Relaxed structures from a DFT study of O on Si's site at the stacking fault (4,1) on (0001) in SiC (P63mc); 4H polytype

They can include metastable forms, forms that only their symmetry keeps from distorting, and reference structures, such as a clean host or a free molecule. Many lattices were held, and may come from another functional. Learned potentials proposed many of the starting structures, and made any amorphous part.

A periodic cell with the fault and a point defect at one site (108 C, 1 O and 107 Si atoms), relaxed in r2SCAN:
216
Lattice="9.2277 -5.3276 0 0 10.6552 0 0 0 22.6585" pbc="T T T"
Si 4.623 -2.66 0.004
Si 7.701 -2.66 0.009
Si 0.01 0.006 0.009
Si 3.083 0.006 0.006
Si 6.16 0.004 0.004
Si 1.546 2.668 0.006
Si 4.621 2.668 0.003
Si 7.699 2.67 0.003
Si 0.007 5.334 0.004
Si 3.083 5.333 0.004
Si 6.161 5.333 0.003
Si 1.547 8 0.009
C 4.628 -2.659 1.895
C 7.71 -2.659 1.907
C 0.015 0.009 1.905
C 3.089 0.009 1.902
C 6.164 0.006 1.896
C 1.552 2.671 1.902
C 4.626 2.671 1.895
C 7.704 2.674 1.894
C 0.011 5.338 1.895
C 3.087 5.335 1.896
C 6.167 5.336 1.894
C 1.552 8.006 1.907
Si 6.168 -3.545 2.523
Si 1.553 -0.87 2.54
Si 4.626 -0.884 2.52
Si 7.703 -0.879 2.524
Si 0.023 1.781 2.54
Si 3.09 1.784 2.525
Si 6.167 1.786 2.516
Si 1.547 4.449 2.52
Si 4.63 4.449 2.516
Si 7.704 4.448 2.523
Si 0.013 7.115 2.523
Si 3.09 7.111 2.524
C 6.174 -3.543 4.409
C 1.56 -0.859 4.443
C 4.626 -0.885 4.4
C 7.705 -0.877 4.411
C 0.037 1.781 4.443
C 3.106 1.794 4.426
C 6.175 1.792 4.396
C 1.546 4.449 4.4
C 4.639 4.452 4.395
C 7.71 4.452 4.41
C 0.018 7.119 4.409
C 3.092 7.111 4.411
Si 7.713 -4.431 5.045
Si 3.094 -1.768 5.046
Si 6.165 -1.767 5.04
Si 4.644 0.897 5.037
Si 7.706 0.901 5.037
Si 0.015 3.564 5.046
Si 3.098 3.574 5.037
Si 6.169 3.562 5.032
Si 1.553 6.223 5.04
Si 4.634 6.223 5.037
Si 0.019 8.895 5.045
Si 1.599 0.923 5.104
C 7.713 -4.436 6.937
C 3.086 -1.777 6.94
C 6.169 -1.783 6.933
C 4.794 0.791 6.866
C 7.715 0.901 6.929
C 0.004 3.562 6.94
C 6.171 3.563 6.925
C 3.082 3.759 6.864
C 1.54 6.234 6.933
C 4.638 6.231 6.929
C 0.015 8.898 6.937
C 1.577 0.909 7.076
Si 6.164 1.79 7.549
Si 4.632 4.444 7.548
Si 6.169 -3.549 7.558
Si 9.221 -3.526 7.591
Si 4.622 -0.897 7.56
Si 7.691 -0.876 7.555
Si 7.701 4.446 7.557
Si 1.535 4.451 7.56
Si 0.01 7.117 7.558
Si 3.087 7.099 7.555
Si 1.556 9.747 7.591
O 2.819 1.623 7.782
C 4.603 -0.899 9.445
C 7.675 -0.891 9.445
C 2.968 1.713 9.373
C 6.137 1.768 9.43
C 9.213 1.768 9.446
C 1.523 4.435 9.445
C 4.6 4.43 9.43
C 7.679 4.433 9.444
C 3.066 7.092 9.445
C 6.138 7.094 9.446
C 9.19 -3.554 9.463
C 1.518 9.735 9.464
Si 4.575 2.641 9.989
Si 7.662 -2.665 10.08
Si 3.052 -0.044 10.063
Si 6.137 -0.005 10.066
Si 9.212 -0.006 10.071
Si 1.488 2.664 10.063
Si 7.673 2.657 10.067
Si 3.064 5.316 10.066
Si 6.138 5.316 10.067
Si 9.21 5.317 10.077
Si 1.523 7.967 10.08
Si 4.601 7.98 10.071
C 4.575 2.641 11.906
C 1.524 2.653 11.95
C 7.672 -2.67 11.964
C 3.06 -0.008 11.95
C 6.138 -0.006 11.954
C 9.214 -0.008 11.959
C 7.673 2.654 11.953
C 3.064 5.318 11.954
C 6.135 5.318 11.953
C 9.212 5.318 11.961
C 1.524 7.978 11.964
C 4.601 7.983 11.959
Si 6.136 -1.781 12.586
Si 9.212 -1.783 12.583
Si 1.523 0.879 12.58
Si 4.597 0.879 12.57
Si 7.676 0.88 12.582
Si 3.06 3.541 12.57
Si 6.126 3.537 12.56
Si 9.212 3.541 12.584
Si 1.526 6.204 12.586
Si 4.6 6.207 12.583
Si 7.673 6.207 12.584
Si 3.062 8.869 12.583
C 6.141 -1.78 14.472
C 9.218 -1.783 14.47
C 1.528 0.882 14.468
C 4.603 0.883 14.462
C 7.68 0.882 14.47
C 3.066 3.544 14.462
C 6.134 3.541 14.455
C 9.216 3.544 14.47
C 1.529 6.208 14.472
C 4.604 6.21 14.47
C 7.678 6.209 14.47
C 3.065 8.875 14.47
Si 9.218 -3.559 15.101
Si 4.604 -0.891 15.1
Si 7.681 -0.893 15.102
Si 3.067 1.77 15.098
Si 6.141 1.769 15.097
Si 9.218 1.769 15.102
Si 1.53 4.432 15.1
Si 4.603 4.433 15.097
Si 7.676 4.431 15.095
Si 3.067 7.098 15.102
Si 6.141 7.099 15.102
Si 1.527 9.762 15.101
C 9.223 -3.555 16.993
C 4.609 -0.889 16.993
C 7.686 -0.891 16.994
C 3.071 1.773 16.992
C 6.147 1.773 16.991
C 9.223 1.773 16.994
C 1.534 4.436 16.993
C 4.609 4.437 16.991
C 7.683 4.435 16.99
C 3.071 7.101 16.994
C 6.147 7.101 16.994
C 1.533 9.765 16.993
Si 6.148 -1.777 17.625
Si 9.224 -1.779 17.625
Si 1.534 0.886 17.624
Si 4.61 0.886 17.624
Si 7.686 0.886 17.625
Si 3.073 3.549 17.624
Si 6.147 3.549 17.624
Si 9.223 3.549 17.623
Si 1.535 6.213 17.625
Si 4.61 6.213 17.625
Si 7.685 6.213 17.623
Si 3.072 8.878 17.625
C 7.692 -4.439 19.517
C 3.077 -1.774 19.518
C 6.153 -1.774 19.518
C 1.54 0.889 19.517
C 4.615 0.889 19.517
C 7.691 0.889 19.518
C 0.002 3.552 19.518
C 3.078 3.553 19.517
C 6.154 3.553 19.517
C 1.54 6.216 19.518
C 4.615 6.217 19.518
C 0.001 8.881 19.517
Si 6.155 -3.55 20.144
Si 1.54 -0.886 20.144
Si 4.616 -0.886 20.144
Si 7.692 -0.887 20.144
Si 0.003 1.777 20.144
Si 3.078 1.777 20.143
Si 6.154 1.777 20.143
Si 1.54 4.441 20.144
Si 4.616 4.441 20.143
Si 7.693 4.442 20.143
Si 0.003 7.105 20.144
Si 3.078 7.105 20.144
C 6.161 -3.547 22.031
C 1.545 -0.882 22.032
C 4.62 -0.883 22.031
C 7.697 -0.885 22.032
C 0.008 1.78 22.032
C 3.083 1.78 22.03
C 6.159 1.78 22.03
C 1.545 4.443 22.031
C 4.621 4.445 22.03
C 7.699 4.445 22.03
C 0.009 7.109 22.031
C 3.082 7.109 22.032

A periodic cell with the fault and a point defect at one site (108 C, 1 O and 107 Si atoms), relaxed in r2SCAN:
216
Lattice="9.2277 -5.3276 0 0 10.6552 0 0 0 22.6585" pbc="T T T"
Si 4.603 -2.657 0.005
Si 7.678 -2.659 -0.001
Si 3.066 0.004 0.002
Si 6.14 0.004 0.005
Si 9.216 0.004 -0.001
Si 1.529 2.667 -0.001
Si 4.603 2.666 0.002
Si 7.676 2.666 0.005
Si 3.066 5.332 0
Si 6.142 5.333 0
Si 9.217 5.33 0
Si 1.527 7.994 0
C 4.597 -2.65 1.903
C 7.673 -2.655 1.89
C 3.061 0.007 1.897
C 6.134 0.008 1.901
C 9.21 0.007 1.89
C 1.524 2.669 1.891
C 4.597 2.669 1.898
C 7.668 2.668 1.903
C 3.062 5.334 1.892
C 6.139 5.337 1.891
C 9.213 5.332 1.892
C 1.521 7.994 1.891
Si 6.136 -3.542 2.519
Si 9.21 -3.543 2.512
Si 4.596 -0.872 2.536
Si 7.673 -0.881 2.519
Si 3.059 1.783 2.521
Si 6.127 1.779 2.536
Si 9.209 1.781 2.519
Si 1.52 4.447 2.511
Si 4.602 4.448 2.516
Si 7.674 4.447 2.521
Si 3.06 7.11 2.52
Si 1.523 9.769 2.516
C 6.131 -3.538 4.405
C 9.202 -3.538 4.392
C 4.589 -0.86 4.439
C 7.667 -0.878 4.406
C 3.043 1.792 4.423
C 6.112 1.779 4.438
C 9.203 1.783 4.405
C 4.603 4.448 4.396
C 7.672 4.449 4.407
C 1.51 4.451 4.391
C 3.057 7.11 4.407
C 1.523 9.768 4.396
Si 7.671 -4.428 5.034
Si 6.13 -1.762 5.041
Si 9.208 -1.767 5.028
Si 1.505 0.895 5.033
Si 7.664 0.895 5.041
Si 3.051 3.572 5.032
Si 6.134 3.562 5.042
Si 9.212 3.56 5.036
Si 1.516 6.222 5.033
Si 4.597 6.221 5.036
Si 3.056 8.885 5.042
Si 4.55 0.922 5.1
C 6.134 -1.759 6.933
C 9.206 -1.767 6.921
C 1.353 0.788 6.861
C 7.664 0.889 6.933
C 9.207 3.542 6.93
C 6.145 3.56 6.937
C 3.067 3.756 6.861
C 1.511 6.229 6.925
C 4.609 6.233 6.929
C 7.662 6.227 6.926
C 3.062 8.877 6.936
C 4.573 0.909 7.072
Si 9.213 -3.54 7.544
Si 1.517 4.442 7.544
Si 6.139 -3.539 7.554
Si 4.592 -0.909 7.587
Si 7.676 -0.883 7.553
Si 6.157 1.8 7.587
Si 9.209 1.776 7.554
Si 4.614 4.449 7.556
Si 7.686 4.45 7.551
Si 3.062 7.098 7.551
Si 1.527 9.757 7.556
O 3.332 1.625 7.778
C 7.698 -0.896 9.44
C 3.181 1.712 9.369
C 0.012 1.767 9.426
C 1.549 4.429 9.426
C 4.627 4.434 9.441
C 7.702 4.435 9.441
C 0.011 7.093 9.442
C 3.083 7.09 9.441
C 6.164 7.094 9.442
C 1.547 9.754 9.441
C 4.632 -0.922 9.459
C 6.187 1.773 9.46
Si 1.575 2.64 9.984
Si 7.704 -2.672 10.063
Si 0.013 -0.006 10.062
Si 3.098 -0.045 10.059
Si 6.167 -0.012 10.073
Si 4.662 2.663 10.059
Si 7.716 2.661 10.076
Si 0.012 5.314 10.063
Si 3.085 5.315 10.062
Si 6.166 5.32 10.067
Si 1.548 7.978 10.067
Si 4.626 7.966 10.076
C 7.704 -2.675 11.949
C 3.09 -0.009 11.946
C 1.574 2.64 11.902
C 4.626 2.652 11.946
C 0.014 5.316 11.949
C 6.165 -0.011 11.957
C 7.706 2.656 11.96
C 3.086 5.317 11.951
C 6.163 5.318 11.955
C 1.549 7.982 11.955
C 4.626 7.977 11.96
C 0.011 10.647 11.951
Si 6.165 -1.788 12.58
Si 1.552 0.877 12.566
Si 4.626 0.878 12.576
Si 7.704 0.877 12.58
Si 0.024 3.535 12.556
Si 3.09 3.54 12.566
Si 6.166 3.543 12.579
Si 1.549 6.206 12.578
Si 4.623 6.203 12.582
Si 7.701 6.206 12.578
Si 0.013 8.873 12.582
Si 3.088 8.867 12.579
C 6.161 -1.785 14.466
C 1.547 0.882 14.458
C 4.622 0.88 14.464
C 7.699 0.88 14.466
C 0.016 3.54 14.451
C 3.083 3.543 14.458
C 6.159 3.543 14.466
C 1.546 6.208 14.466
C 4.621 6.206 14.468
C 7.698 6.208 14.466
C 0.009 8.874 14.468
C 3.084 8.873 14.466
Si 1.546 -0.893 15.096
Si 4.622 -0.895 15.097
Si 7.702 -0.898 15.091
Si 0.009 1.768 15.093
Si 3.083 1.769 15.094
Si 6.159 1.768 15.097
Si 1.547 4.432 15.093
Si 4.619 4.431 15.096
Si 7.696 4.433 15.098
Si 0.008 7.097 15.098
Si 3.082 7.097 15.098
Si 6.159 7.095 15.098
C 4.617 -0.892 16.989
C 7.694 -0.894 16.986
C 0.003 1.772 16.987
C 3.078 1.772 16.988
C 6.154 1.771 16.989
C 1.541 4.435 16.987
C 4.615 4.434 16.989
C 7.691 4.435 16.99
C 0.003 7.1 16.99
C 3.078 7.1 16.99
C 6.154 7.099 16.99
C 1.541 9.765 16.989
Si 6.154 -1.78 17.619
Si 1.54 0.885 17.62
Si 4.615 0.884 17.62
Si 7.692 0.883 17.619
Si 0.002 3.548 17.619
Si 3.077 3.548 17.62
Si 6.153 3.547 17.621
Si 1.539 6.212 17.621
Si 4.615 6.211 17.621
Si 7.691 6.212 17.621
Si 0.002 8.876 17.621
Si 3.078 8.876 17.621
C 6.148 -1.776 19.512
C 9.224 -1.776 19.513
C 1.534 0.888 19.513
C 4.61 0.887 19.513
C 7.686 0.887 19.512
C 3.072 3.551 19.513
C 6.148 3.551 19.514
C 9.224 3.552 19.514
C 1.534 6.215 19.514
C 4.61 6.215 19.514
C 7.686 6.215 19.514
C 3.072 8.879 19.514
Si 9.223 -3.552 20.139
Si 4.61 -0.888 20.14
Si 7.685 -0.887 20.139
Si 3.071 1.776 20.139
Si 6.147 1.775 20.14
Si 9.222 1.776 20.14
Si 1.533 4.44 20.139
Si 4.609 4.439 20.14
Si 7.685 4.439 20.14
Si 3.072 7.104 20.14
Si 6.146 7.104 20.14
Si 1.534 9.768 20.14
C 9.218 -3.549 22.026
C 4.604 -0.883 22.028
C 7.678 -0.884 22.026
C 3.067 1.779 22.026
C 6.141 1.778 22.028
C 9.216 1.78 22.027
C 1.528 4.443 22.026
C 4.605 4.442 22.027
C 7.68 4.442 22.028
C 3.067 7.108 22.027
C 6.141 7.108 22.027
C 1.529 9.77 22.027

A periodic cell with the fault and a point defect at one site (108 C, 1 O and 107 Si atoms), relaxed in r2SCAN:
216
Lattice="9.2277 -5.3276 0 0 10.6552 0 0 0 22.6585" pbc="T T T"
Si 7.688 -2.671 0.002
Si 3.076 -0.007 0.001
Si 6.152 -0.007 0.002
Si 1.539 2.657 0.005
Si 4.613 2.657 0.005
Si 7.691 2.656 0.002
Si 0.003 5.318 0.007
Si 3.076 5.318 0.007
Si 6.149 5.318 0.007
Si 1.538 7.982 0.001
Si 4.613 7.982 0.001
Si -0.001 10.648 0.002
C 7.686 -2.677 1.894
C 3.076 -0.012 1.893
C 6.153 -0.012 1.894
C 4.613 2.65 1.9
C 1.539 2.65 1.9
C 7.694 2.651 1.893
C 0.006 5.31 1.905
C 3.076 5.311 1.904
C 6.146 5.31 1.905
C 1.539 7.976 1.892
C 4.613 7.975 1.892
C -0.001 10.643 1.894
Si 9.225 -3.563 2.518
Si 4.613 -0.904 2.514
Si 7.689 -0.902 2.523
Si 3.076 1.761 2.523
Si 6.155 1.765 2.518
Si 1.545 4.419 2.539
Si 4.607 4.419 2.539
Si 7.691 4.425 2.523
Si 0.003 7.088 2.522
Si 3.076 7.088 2.521
Si 6.149 7.088 2.522
Si 1.539 9.751 2.514
C 9.224 -3.562 4.398
C 4.612 -0.914 4.393
C 7.688 -0.905 4.41
C 3.076 1.743 4.424
C 6.156 1.765 4.398
C 1.552 4.407 4.441
C 4.6 4.407 4.441
C 7.692 4.423 4.41
C 0.004 7.081 4.407
C 3.076 7.081 4.408
C 6.148 7.081 4.407
C 1.54 9.741 4.394
Si 6.149 -1.795 5.035
Si 9.226 -1.793 5.045
Si 1.53 0.859 5.034
Si 4.622 0.859 5.035
Si 7.689 0.873 5.038
Si 6.154 3.534 5.045
Si 1.542 6.193 5.043
Si 4.61 6.193 5.043
Si 7.691 6.201 5.038
Si 0.004 8.86 5.036
Si 3.076 8.861 5.03
Si 3.076 3.483 5.102
C 6.153 -1.803 6.927
C 9.221 -1.783 6.939
C 1.363 0.781 6.863
C 4.79 0.78 6.863
C 7.706 0.878 6.931
C 6.159 3.545 6.939
C 1.547 6.195 6.935
C 4.605 6.195 6.936
C 7.675 6.206 6.931
C -0.001 8.853 6.928
C 3.076 8.859 6.923
C 3.076 3.509 7.075
Si 4.608 -0.904 7.546
Si 1.544 9.751 7.547
Si 9.216 -3.553 7.558
Si 7.681 -0.894 7.553
Si 6.164 1.774 7.558
Si 1.512 4.435 7.589
Si 4.64 4.435 7.589
Si 7.699 4.434 7.553
Si 0.007 7.089 7.556
Si 3.076 7.092 7.555
Si 6.146 7.089 7.556
O 3.074 2.076 7.78
C 6.151 -3.534 9.444
C 9.224 -3.535 9.443
C 1.539 -0.87 9.428
C 4.613 -0.87 9.429
C 7.685 -0.872 9.443
C 6.156 1.793 9.443
C 3.075 1.902 9.371
C 7.695 4.456 9.443
C 0.001 7.122 9.444
C 3.076 7.118 9.442
C 1.521 4.475 9.462
C 4.631 4.475 9.461
Si 3.076 0.047 9.986
Si 4.611 -2.644 10.065
Si 7.686 -2.645 10.069
Si 0.004 0.017 10.064
Si 6.148 0.017 10.064
Si 9.215 0.027 10.078
Si 1.512 2.709 10.061
Si 4.64 2.708 10.061
Si 7.694 2.682 10.069
Si 3.076 5.349 10.075
Si 6.165 5.354 10.078
Si 1.541 8.011 10.065
C 3.076 0.047 11.904
C 1.54 2.683 11.948
C 4.612 2.683 11.948
C 4.614 -2.643 11.952
C 7.69 -2.647 11.957
C 0.002 0.017 11.953
C 6.15 0.017 11.953
C 9.224 0.021 11.962
C 7.69 2.681 11.957
C 3.076 5.347 11.959
C 6.156 5.348 11.962
C 1.539 8.012 11.952
Si 7.693 -4.422 12.584
Si 6.152 -1.758 12.581
Si 9.226 -1.757 12.581
Si 3.076 -1.744 12.558
Si 1.539 0.908 12.568
Si 4.613 0.909 12.568
Si 7.686 0.906 12.584
Si 3.076 3.571 12.579
Si 6.154 3.571 12.581
Si 1.537 6.236 12.582
Si 4.615 6.236 12.582
Si 0 8.897 12.58
C 7.691 -4.426 14.47
C 3.076 -1.753 14.453
C 6.152 -1.762 14.468
C 1.54 0.902 14.46
C 4.612 0.902 14.46
C 7.688 0.902 14.47
C 0.001 3.565 14.468
C 3.076 3.566 14.466
C 6.15 3.565 14.468
C 1.538 6.231 14.468
C 4.614 6.231 14.468
C 0 8.893 14.468
Si 6.153 -3.538 15.1
Si 1.538 -0.873 15.095
Si 4.614 -0.873 15.095
Si 7.69 -0.876 15.1
Si 0.002 1.788 15.098
Si 3.076 1.788 15.096
Si 6.15 1.788 15.098
Si 9.227 1.789 15.1
Si 1.539 4.453 15.099
Si 4.613 4.453 15.099
Si 7.69 4.452 15.1
Si 3.076 7.122 15.093
C 6.152 -3.544 16.992
C 1.538 -0.88 16.989
C 4.614 -0.88 16.989
C 7.69 -0.881 16.992
C 0.001 1.783 16.991
C 3.076 1.783 16.99
C 6.15 1.783 16.991
C 1.538 4.447 16.991
C 4.613 4.448 16.991
C 7.689 4.446 16.992
C -0.001 7.111 16.992
C 3.076 7.114 16.988
Si 7.69 -4.434 17.623
Si 3.076 -1.769 17.622
Si 6.152 -1.77 17.623
Si 1.538 0.894 17.622
Si 4.613 0.894 17.622
Si 7.689 0.894 17.623
Si 0.001 3.558 17.623
Si 3.076 3.558 17.622
Si 6.151 3.558 17.623
Si 1.538 6.223 17.621
Si 4.613 6.223 17.621
Si 0 8.886 17.623
C 7.69 -4.439 19.516
C 3.076 -1.776 19.515
C 6.152 -1.776 19.516
C 1.538 0.888 19.515
C 4.613 0.888 19.516
C 7.689 0.888 19.516
C 0 3.552 19.516
C 3.076 3.552 19.516
C 6.151 3.552 19.516
C 1.538 6.215 19.515
C 4.613 6.215 19.515
C 0 8.879 19.516
Si 4.614 -0.889 20.141
Si 7.69 -0.888 20.143
Si 0 1.775 20.142
Si 3.076 1.775 20.142
Si 6.151 1.775 20.142
Si 1.538 4.439 20.143
Si 4.613 4.439 20.142
Si 7.689 4.439 20.142
Si 0 7.102 20.142
Si 3.076 7.102 20.141
Si 6.152 7.102 20.142
Si 1.538 9.766 20.142
C 4.614 -0.895 22.028
C 7.691 -0.894 22.03
C 0 1.77 22.03
C 3.076 1.77 22.028
C 6.152 1.77 22.03
C 1.539 4.433 22.03
C 4.613 4.433 22.03
C 7.688 4.433 22.03
C 0 7.095 22.029
C 3.076 7.095 22.028
C 6.151 7.095 22.029
C 1.538 9.76 22.028

A periodic cell with the fault and a point defect at one site (108 C, 1 O and 107 Si atoms), relaxed in r2SCAN:
216
Lattice="9.2277 -5.3276 0 0 10.6552 0 0 0 22.6585" pbc="T T T"
Si 9.226 -5.327 -0.001
Si 7.687 -2.662 -0.001
Si 9.225 0.002 -0.002
Si 3.074 5.329 -0.001
Si 6.15 5.328 0
Si 1.537 7.993 0
C 9.226 -5.325 1.892
C 7.685 -2.662 1.892
C 3.075 -0.001 1.884
C 6.149 0.002 1.887
C 9.223 0.003 1.891
C 1.537 2.664 1.889
C 4.614 2.665 1.885
C 7.691 2.666 1.888
C 3.073 5.328 1.893
C 6.149 5.326 1.895
C 1.537 7.995 1.895
C 4.612 7.989 1.888
Si 9.223 -3.548 2.511
Si 1.538 -0.883 2.516
Si 4.612 -0.891 2.51
Si 7.684 -0.885 2.516
Si 3.079 1.774 2.501
Si 6.153 1.779 2.51
Si 9.227 1.78 2.518
Si 1.532 4.441 2.511
Si 4.609 4.437 2.516
Si 7.688 4.44 2.517
Si 3.075 7.105 2.517
Si 6.148 7.102 2.518
C 9.223 -3.544 4.396
C 1.541 -0.875 4.409
C 4.611 -0.894 4.388
C 7.68 -0.883 4.404
C 3.088 1.769 4.387
C 6.156 1.781 4.388
C 1.529 4.44 4.396
C 4.604 4.43 4.409
C 7.689 4.44 4.405
C 0.002 7.11 4.407
C 3.075 7.104 4.405
C 6.147 7.098 4.407
Si 7.69 -4.44 5.032
Si 3.08 -1.771 5.033
Si 6.143 -1.778 5.037
Si 9.215 -1.769 5.03
Si 1.549 0.915 5.01
Si 4.628 0.88 5.034
Si 7.688 0.896 5.037
Si 3.058 3.528 5.009
Si 6.15 3.546 5.034
Si 1.538 6.215 5.032
Si 4.606 6.204 5.036
Si 0.006 8.891 5.036
C 7.701 -4.444 6.926
C 3.086 -1.776 6.928
C 6.149 -1.807 6.931
C 9.197 -1.758 6.925
C 4.791 0.786 6.863
C 7.716 0.906 6.931
C 1.576 1.027 6.913
C 2.974 3.45 6.912
C 6.157 3.543 6.928
C 1.548 6.208 6.926
C 4.591 6.16 6.931
C 0.037 8.927 6.93
O 2.795 1.938 7.402
Si 9.211 -3.514 7.561
Si 4.619 -0.893 7.561
Si 7.671 -0.877 7.552
Si 1.598 -0.824 7.562
Si 6.159 1.774 7.561
Si 1.497 4.436 7.561
Si 4.588 4.355 7.562
Si 7.698 4.442 7.555
Si 0.024 7.125 7.554
Si 3.078 7.096 7.554
Si 6.145 7.072 7.554
C 9.223 -3.545 9.442
C 1.548 -0.876 9.441
C 4.618 -0.897 9.448
C 7.684 -0.885 9.441
C 6.162 1.777 9.448
C 1.53 4.44 9.442
C 4.608 4.426 9.441
C 7.694 4.44 9.441
C 0.007 7.111 9.441
C 3.078 7.1 9.441
C 6.149 7.093 9.441
C 3.074 1.777 9.652
Si 7.683 -2.662 10.067
Si 0.003 0.006 10.066
Si 3.087 -0.013 10.073
Si 6.15 0.001 10.072
Si 9.222 0.005 10.067
Si 1.524 2.672 10.078
Si 4.63 2.661 10.073
Si 7.695 2.665 10.07
Si 3.072 5.323 10.066
Si 6.151 5.32 10.065
Si 1.544 7.996 10.064
Si 4.616 7.986 10.07
C 7.686 -2.663 11.956
C 0.002 0.002 11.954
C 3.079 -0.006 11.972
C 6.151 0 11.96
C 9.225 0.003 11.956
C 1.528 2.67 11.972
C 4.621 2.665 11.973
C 7.694 2.666 11.958
C 3.075 5.325 11.954
C 6.151 5.325 11.954
C 1.54 7.993 11.954
C 4.614 7.987 11.958
Si 7.689 -4.439 12.579
Si 6.149 -1.776 12.583
Si 9.22 -1.772 12.588
Si 1.539 0.89 12.584
Si 4.615 0.888 12.588
Si 7.689 0.89 12.584
Si 3.075 3.551 12.585
Si 6.158 3.553 12.588
Si 1.537 6.216 12.579
Si 4.613 6.212 12.581
Si 0.003 8.881 12.581
Si 3.078 8.874 12.588
C 7.689 -4.439 14.468
C 6.151 -1.776 14.471
C 9.224 -1.773 14.474
C 1.537 0.888 14.472
C 4.614 0.888 14.475
C 7.689 0.889 14.471
C 3.075 3.553 14.472
C 6.154 3.553 14.474
C 1.538 6.216 14.468
C 4.613 6.214 14.469
C 0.001 8.881 14.469
C 3.076 8.877 14.474
Si 6.151 -3.552 15.1
Si 9.226 -3.551 15.101
Si 1.538 -0.888 15.102
Si 4.613 -0.888 15.103
Si 7.687 -0.886 15.103
Si 3.075 1.776 15.102
Si 6.152 1.777 15.103
Si 1.536 4.441 15.101
Si 4.614 4.44 15.102
Si 7.691 4.441 15.102
Si 0 7.105 15.1
Si 3.076 7.102 15.102
C 6.151 -3.552 16.993
C 9.226 -3.551 16.993
C 1.538 -0.887 16.994
C 4.613 -0.888 16.995
C 7.688 -0.887 16.994
C 3.075 1.777 16.994
C 6.152 1.777 16.995
C 1.537 4.441 16.993
C 4.613 4.44 16.994
C 7.69 4.441 16.993
C 0 7.104 16.993
C 3.075 7.103 16.994
Si 7.689 -4.439 17.623
Si 3.075 -1.776 17.623
Si 6.151 -1.776 17.623
Si 9.226 -1.775 17.622
Si 1.537 0.889 17.623
Si 4.613 0.889 17.623
Si 7.689 0.889 17.623
Si 3.075 3.553 17.623
Si 6.152 3.553 17.623
Si 1.537 6.216 17.623
Si 4.613 6.216 17.623
Si 0 8.88 17.623
C 7.688 -4.439 19.515
C 3.074 -1.775 19.515
C 6.151 -1.776 19.515
C 9.227 -1.775 19.515
C 1.536 0.889 19.515
C 4.613 0.889 19.515
C 7.689 0.889 19.515
C 3.075 3.553 19.515
C 6.151 3.553 19.515
C 9.226 3.552 19.515
C 1.537 6.216 19.515
C 4.613 6.217 19.515
Si 6.151 -3.551 20.14
Si 9.226 -3.551 20.139
Si 1.536 -0.887 20.139
Si 4.613 -0.888 20.139
Si 7.689 -0.887 20.139
Si 3.075 1.777 20.138
Si 6.151 1.777 20.138
Si 1.537 4.441 20.139
Si 4.613 4.441 20.139
Si 7.689 4.441 20.139
Si -0.001 7.104 20.14
Si 3.074 7.104 20.139
C 6.151 -3.552 22.026
C 9.226 -3.551 22.026
C 1.536 -0.887 22.025
C 4.613 -0.888 22.024
C 7.688 -0.887 22.025
C 3.074 1.777 22.024
C 6.152 1.777 22.024
C 1.536 4.441 22.026
C 4.612 4.441 22.025
C 7.688 4.441 22.026
C 0 7.105 22.026
C 3.074 7.104 22.026
Si 3.074 0 22.653
Si 6.15 0.001 22.655
Si 1.536 2.665 22.655
Si 4.613 2.665 22.653
Si 7.69 2.665 22.656
Si 4.613 7.991 22.655
